Relaxed structures: amorphous La36Hf35Nb29 oxide

A learned potential made each cell by melting and quenching, and DFT then relaxed it at 0 K.

A cell of the glass, with its volume free (Hf12La12Nb10O67), relaxed in r2SCAN+rVV10:
101
Lattice="11.4038 0 0 0 11.4038 0 0 0 11.4038" pbc="T T T"
Nb 7.635 6.152 0.176
La 7.424 2.072 0.303
La 9.449 9.665 0.294
O 5.356 0.285 0.426
O 10.892 7.098 0.65
Hf 0.662 1.657 0.703
O 10.035 2.595 0.799
O 5.23 2.996 0.919
O 0.629 9.424 0.932
O 6.041 5.931 1.008
O 8.155 0.016 1.124
O 2.675 2.838 1.072
O 8.48 7.552 1.165
O 1.37 5.275 1.331
O 5.479 8.862 1.34
O 8.685 5.086 1.981
La 3.668 7.394 1.952
O 0.876 0.275 2.238
O 0.418 2.85 2.584
Hf 9.954 6.741 2.551
O 7.958 2.21 2.668
Hf 4.292 3.259 2.684
Hf 9.764 3.412 2.7
O 3.451 5.041 2.735
O 9.836 10.089 2.657
Nb 0.747 9.659 2.827
Nb 8.805 0.236 2.887
O 2.426 9.131 3.131
Hf 1.514 4.543 3.226
O 10.881 5.092 3.285
O 11.269 8.053 3.447
La 6.701 6.201 3.621
O 10.121 1.382 3.664
O 4.914 1.613 3.749
O 4.889 7.281 3.661
O 2.547 2.82 3.904
Hf 0.802 1.28 3.992
O 8.708 7.387 3.97
O 7.812 11.137 4.333
O 5.511 4.064 4.382
O 0.181 10.593 4.521
O 2.396 0.359 4.797
La 6.98 2.1 4.794
O 9.13 3.529 4.835
O 1.585 5.829 4.768
La 9.562 9.201 5.214
Hf 3.688 1.748 5.37
O 0.303 2.422 5.682
O 6.623 6.08 6.008
Nb 0.756 6.356 6.349
O 10.416 7.058 6.34
Nb 9.95 2.809 6.398
Hf 5.143 4.796 6.417
O 5.399 1.254 6.536
O 3.53 3.47 6.453
La 1.583 10.209 6.457
O 8.48 1.645 6.687
O 1.8 7.735 7.044
O 10.608 10.429 7.027
O 3.838 9.719 7.147
O 2.974 0.859 7.174
O 0.828 4.868 7.396
O 9.521 4.187 7.546
O 7.978 8.651 7.483
O 6.443 3.8 7.555
La 8.312 6.281 7.579
Nb 4.564 11.271 7.852
O 4.443 5.782 8.006
La 1.846 2.825 8.075
O 10.944 1.9 8.159
O 6.61 11.36 8.152
Hf 7.059 1.977 8.262
La 3.568 7.789 8.763
O 1.223 10.786 8.783
Hf 10.675 11.375 8.764
Nb 7.352 9.716 8.859
O 5.371 9.466 9.161
O 8.835 10.723 9.387
O 4.013 0.352 9.502
O 8.512 2.071 9.527
O 9.824 6.271 9.543
O 5.802 2.253 9.816
O 6.987 6.623 9.838
O 3.351 3.333 9.935
La 10.123 3.785 9.917
La 5.378 4.662 9.946
O 10.761 8.997 9.87
O 1.665 8.06 9.983
O 0.912 5.46 10.059
Nb 11.315 7.216 10.282
O 0.869 2.982 10.547
Hf 1.54 10.146 10.679
O 7.208 9.338 10.75
O 11.173 0.179 10.885
O 7.901 4.365 10.882
O 3.523 5.823 10.948
O 3.491 9.395 11.021
Hf 3.991 1.716 11.108
Nb 2.136 4.562 11.194
Nb 5.317 9.889 11.308
O 2.31 0.543 11.366

A cell of the glass, with its volume free (Hf12La12Nb10O67), relaxed in r2SCAN+rVV10:
101
Lattice="11.0769 0 0 0 11.0769 0 0 0 11.0769" pbc="T T T"
La 1.967 4.026 0.14
O 8.947 5.762 0.085
Hf 10.37 7.383 0.06
O 0.323 0.655 0.224
O 7.55 11.012 0.403
Nb 5.61 0.486 0.703
Hf 5.278 7.006 0.792
O 3.695 0.203 0.958
O 4.022 3.375 1.036
O 0.768 6.147 0.99
Hf 2.256 7.509 1.047
O 6.93 7.824 1.496
Hf 8.12 9.454 1.612
O 9.334 2.047 1.728
O 0.696 2.988 1.932
Nb 10.976 1.066 1.961
O 5.523 5.476 2.044
O 9.65 7.888 1.962
O 5.83 10.16 1.959
O 6.035 1.729 2.053
O 7.396 3.775 2.098
O 4.02 7.662 2.239
Nb 5.278 3.476 2.324
La 8.075 6.056 2.403
O 9.823 10.603 2.505
O 1.814 8.694 2.647
O 2.516 4.957 2.77
O 1.373 0.567 3.155
La 3.676 10.159 3.169
Nb 0.86 4.329 3.395
O 9.87 4.473 3.415
O 4.016 2.287 3.508
Hf 8.577 2.871 3.456
La 10.976 8.313 3.809
O 7.9 9.479 3.816
O 10.214 1.591 4.163
O 5.606 3.98 4.28
O 0.494 6.014 4.282
La 3.812 6.295 4.274
O 8.832 6.98 4.366
Hf 8.927 11.012 4.52
O 7.677 1.467 4.558
O 1.034 3.202 4.817
O 5.98 6.475 5.02
Hf 0.962 0.969 5.081
O 4.352 8.67 5.248
Nb 4.396 2.55 5.301
O 8.349 4.012 5.313
O 2.175 10.167 5.341
O 10.775 10.306 5.318
O 5.06 0.505 5.546
Hf 9.771 5.617 5.451
O 2.684 1.66 5.825
La 7.166 8.297 5.776
O 3.582 4.168 5.891
Hf 6.546 4.875 6.035
O 2.301 7.122 6.072
O 10.536 7.565 6.241
O 6.039 2.943 6.514
Nb 2.908 8.876 6.466
O 8.677 10.781 6.529
O 8.06 6.081 6.738
O 0.008 4.994 6.919
La 8.446 2.18 6.958
O 11.042 1.793 7.169
Hf 10.33 9.419 7.189
Nb 5.097 0.269 7.367
La 1.934 3.413 7.376
O 6.061 9.579 7.633
Hf 0.777 6.712 7.68
O 1.228 8.792 7.724
O 5.458 5.19 7.776
O 4.18 1.817 7.877
O 8.644 8.559 7.859
O 3.561 10.111 7.956
O 6.654 1.105 8.087
O 4.092 7.534 8.198
O 7.609 3.837 8.645
O 2.186 5.589 8.62
Hf 5.695 3.009 8.754
O 10.679 10.595 8.826
La 7.998 6.443 9.05
Nb 10.992 1.475 9.099
Nb 4.145 5.717 9.124
O 10.514 6.909 9.15
O 1.818 1.531 9.245
O 9.035 1.515 9.276
O 3.833 3.847 9.33
Nb 4.954 8.948 9.253
La 8.02 10.393 9.277
O 10.936 3.196 9.947
O 6.452 8.194 9.946
O 5.179 10.784 9.852
La 2.22 10.518 10.234
O 5.75 5.768 10.253
O 6.18 2.249 10.518
O 3.834 8.569 10.803
O 8.979 8.854 10.848
La 8.469 3.207 10.861
O 3.37 6.087 11.006
O 1.023 8.595 10.997

A cell of the glass, with its volume free (Hf12La12Nb10O67), relaxed in r2SCAN+rVV10:
101
Lattice="11.3072 0 0 0 11.3072 0 0 0 11.3072" pbc="T T T"
O 4.454 1.637 0.182
La 5.761 5.779 0.299
Hf 0.964 0.369 0.442
O 7.84 1.575 0.46
O 6.516 8.082 0.498
O 8.679 10.318 0.463
Nb 6.136 2.351 0.697
La 4.24 9.175 0.806
Hf 0.215 7.766 0.938
O 2.235 4.531 0.991
O 0.32 9.8 1.068
Hf 3.086 2.757 1.341
O 9.537 8.233 1.409
O 5.768 10.718 1.571
O 4.974 3.711 1.723
O 1.935 7.117 1.717
O 2.45 0.85 1.776
La 9.633 2.545 1.813
O 11.083 0.673 2.16
Hf 9.838 10.254 2.275
O 4.592 7.14 2.361
Hf 1.263 5.269 2.606
O 10.927 6.511 2.576
O 6.551 1.83 2.651
O 2.95 9.326 2.784
O 8.309 4.25 2.853
Nb 6.868 11.199 2.933
O 10.997 4.057 3.123
O 8.746 0.581 3.153
O 2.306 3.402 3.23
O 7.955 9.56 3.166
Nb 3.261 7.625 3.545
Hf 9.654 5.477 3.806
O 11.017 9.767 3.84
La 1.674 11.208 3.755
La 6.364 3.792 4.137
O 2.251 6.079 4.129
O 4.328 2.02 4.237
O 7.822 6.231 4.673
O 6.247 10.845 4.696
Nb 2.919 3.359 5.043
O 4.549 8.081 4.952
O 4.362 4.545 5.125
La 7.04 8.403 5.109
O 3.648 10.94 5.086
O 10.625 6.97 5.153
O 1.976 8.685 5.257
O 10.705 1.297 5.36
O 1.928 1.64 5.537
Hf 11.226 8.766 5.584
La 8.651 0.541 5.723
Nb 4.934 1.047 5.718
O 6.663 1.84 5.661
O 9.75 4.62 5.698
O 9.412 9.572 6.089
O 1.933 4.209 6.341
Hf 3.613 9.363 6.288
O 6.731 4.419 6.606
Hf 8.237 5.584 6.652
Nb 0.551 1.154 6.81
O 4.142 2.385 6.852
La 0.275 5.642 6.948
O 0.841 10.626 6.892
O 7.949 7.535 7.1
O 5.359 8.69 7.377
O 4.656 11.138 7.367
La 4.65 4.638 7.629
O 11.15 8.102 7.614
O 7.705 10.638 7.558
O 10.325 1.721 8.08
Hf 9.123 8.9 8.097
O 2.782 8.996 8.09
O 3.166 6.454 8.162
O 1.535 1.99 8.27
O 9.335 5.433 8.366
Nb 6.049 10.379 8.571
Nb 4.415 7.681 8.903
O 0.445 4.559 9.048
O 5.76 6.415 8.985
Hf 0.981 9.415 8.974
O 10.368 10.216 9.059
La 3.578 1.545 9.269
O 6.143 0.683 9.446
Hf 0.112 2.664 9.596
O 3.733 3.874 9.593
O 7.609 9.426 9.586
O 4.876 9.49 9.816
La 8.711 0.506 9.868
O 9.407 7.704 9.877
O 1.888 10.87 10.122
Nb 9.582 5.484 10.265
La 2.106 5.644 10.294
O 1.121 8.028 10.36
O 9.765 3.64 10.646
O 3.953 7.197 10.733
O 10.662 1.241 10.904
O 6.513 3.713 10.859
O 1.71 2.286 11.007
O 8.148 6.047 11.302
O 11.1 5.974 11.271
Nb 8.256 8.459 11.282

A cell of the glass, with its volume free (Hf12La13Nb9O66), relaxed in r2SCAN+rVV10:
100
Lattice="11.3611 0 0 0 11.3611 0 0 0 11.3611" pbc="T T T"
O 9.993 11.295 0.027
O 2.536 3.203 0.101
O 7.633 7.361 0.091
La 4.887 2.928 0.29
O 9.411 4.992 0.272
Nb 7.605 5.575 0.259
La 4.135 8.227 0.266
La 7.97 9.759 0.338
O 2.337 6.795 0.492
O 5.719 5.104 0.624
O 11.041 2.898 0.831
O 3.251 10.275 0.941
O 5.94 0.643 1.029
O 0.997 0.745 1.192
O 9.861 8.696 1.179
Hf 1.609 2.557 1.72
Hf 10.394 0.783 1.877
O 8.324 11.231 2.109
Hf 4.457 11.283 2.14
O 7.706 5.4 2.2
O 11.132 6.647 2.184
O 8.891 2.363 2.266
O 4.705 7.008 2.306
O 6.144 2.977 2.507
O 3.326 1.655 2.618
O 3.927 4.281 2.599
Nb 7.356 1.354 2.741
Hf 5.701 5.283 2.722
La 2.221 6.242 2.709
O 5.244 9.513 2.73
La 9.906 4.543 2.764
Nb 10.9 8.618 2.818
O 1.136 4.182 2.907
O 10.813 10.508 2.92
O 0.071 2.002 3.373
O 1.371 8.519 3.443
O 5.567 0.776 3.71
Hf 4.596 2.762 4.05
Nb 5.122 8.111 4.072
O 6.511 6.855 4.275
O 8.003 1.106 4.498
O 10.347 8.212 4.522
O 5.631 4.432 4.633
O 3.647 7.105 4.618
Hf 1.088 3.205 4.731
O 8.441 4.263 4.84
O 2.984 3.825 5.219
O 1.251 6.223 5.239
O 10.967 4.108 5.482
Hf 0.855 8.165 5.46
O 5.167 9.259 5.551
Hf 7.15 5.376 5.696
O 4.784 1.862 5.885
La 9.481 2.26 5.941
La 6.477 0.045 5.962
O 0.777 1.613 5.981
Hf 3.001 5.781 6.212
O 1.315 10.047 6.416
O 8.46 6.697 6.581
O 4.908 6.171 7.006
O 2.544 7.761 6.986
O 11.107 7.95 7.126
O 7.613 1.691 7.243
O 7.534 9.45 7.248
Nb 0.736 0.247 7.262
O 10.185 0.372 7.422
O 6.656 4.393 7.42
La 10.872 5.525 7.562
O 2.082 4.894 7.698
La 3.992 2.299 7.875
La 4.804 8.722 7.94
Nb 8.391 7.959 8.034
O 9.572 3.524 8.086
O 5.177 11.224 8.07
O 2.18 0.909 8.255
Hf 1.33 8.631 8.396
Hf 7.679 3.07 8.676
O 6.714 7.344 8.68
Nb 5.593 5.617 8.771
O 0.357 10.357 8.991
O 9.402 6.616 9.075
O 4.424 4.218 9.312
O 2.943 9.313 9.408
Hf 9.739 11.191 9.416
O 6.032 2.157 9.538
O 0.895 7.107 9.467
O 9.243 9.216 9.5
O 11.174 1.571 9.64
O 4.375 6.827 9.618
O 7.718 0.07 9.831
Nb 5.776 0.164 9.814
O 0.069 4.623 9.85
O 7.094 4.853 9.825
La 2.355 5.271 10.078
O 4.086 0.92 10.422
O 8.64 2.646 10.444
Nb 10.445 3.108 10.394
O 5.714 9.72 10.436
La 1.949 11.356 10.578
La 10.571 7.03 11.056

A cell of the glass, with its volume free (Hf11La12Nb10O65), relaxed in r2SCAN+rVV10:
98
Lattice="11.0978 0 0 0 11.0978 0 0 0 11.0978" pbc="T T T"
O 1.666 1.631 0.115
O 9.963 2.41 0.202
O 0.98 4.306 0.172
La 7.816 6.788 0.672
Nb 2.5 3.271 0.843
O 5.84 5.417 0.781
O 3.413 7.33 0.858
Nb 1.655 7.412 0.868
O 1.077 9.211 0.986
O 9.917 5.952 1.122
La 7.772 1.53 1.177
Hf 10.214 9.889 1.276
Hf 10.348 4.017 1.356
O 5.952 8.386 1.42
O 5.812 10.857 1.458
O 8.402 3.71 1.786
La 2.664 11.079 1.949
O 3.727 2.172 1.959
O 2.84 4.72 2.106
O 9.646 8.358 2.342
O 0.926 2.928 2.444
O 1.05 6.523 2.394
O 0.267 0.175 2.459
O 8.809 10.833 2.549
La 4.76 6.19 2.643
O 3.478 9.233 3.016
O 7.932 6.293 3.125
Hf 5.485 9.672 3.076
O 6.665 2.145 3.202
Hf 10.027 6.624 3.218
O 10.5 4.645 3.378
Nb 0.373 1.607 3.748
Hf 4.772 2.38 3.713
Hf 1.605 4.875 3.784
O 9.577 1.839 3.947
O 4.756 0.291 3.998
La 7.948 3.982 3.969
O 5.39 7.905 4.158
O 5.589 4.356 4.255
O 2.061 0.995 4.383
O 3.024 3.486 4.358
O 7.058 10.02 4.377
Nb 8.907 10.883 4.499
O 3.102 6.02 4.551
O 0.586 6.802 4.738
La 2.884 8.25 5.129
O 0.705 3.13 5.223
O 9.337 6.549 5.265
La 7.336 7.803 5.366
O 9.308 9.227 5.404
O 10.758 0.33 5.482
O 8.033 0.879 5.725
O 0.752 9.146 5.698
O 4.428 2.113 5.826
Nb 2.497 2.419 5.959
La 5.865 0.157 6.155
Nb 10.673 7.626 6.186
La 4.615 5.024 6.364
O 4.303 7.405 6.716
La 9.923 2.256 6.809
O 8.501 4.144 6.866
O 1.575 1.215 7.087
O 2.662 3.893 7.135
Nb 0.692 10.517 7.117
O 6.721 6.279 7.18
O 2.585 9.909 7.223
O 6.55 9.248 7.28
O 0.553 6.624 7.451
O 9.02 7.385 7.729
O 10.782 9.029 7.946
O 10.229 0.415 8.144
Nb 8.322 5.527 8.071
O 7.52 1.282 8.162
O 5.606 3.414 8.298
Hf 5.464 7.699 8.296
O 4.544 0.768 8.375
O 0.068 2.863 8.755
La 8.417 10.001 8.88
La 1.399 4.72 8.975
O 4.628 5.966 8.969
Nb 6.026 1.773 9.082
Hf 3.164 10.579 9.069
O 9.951 5.523 9.186
Hf 10.588 7.44 9.249
O 1.227 10.812 9.289
O 4.323 8.962 9.356
O 7.34 5.28 9.644
Hf 11.062 1.308 10.014
O 6.72 8.332 9.984
Hf 5.416 4.592 10.152
O 1.203 6.938 10.168
O 6.59 10.985 10.16
O 3.5 3.794 10.441
O 9.581 8.442 10.627
O 6.203 2.639 10.744
O 9.615 11.049 10.83
Nb 5.543 9.626 11.023
O 3.771 10.556 11.035
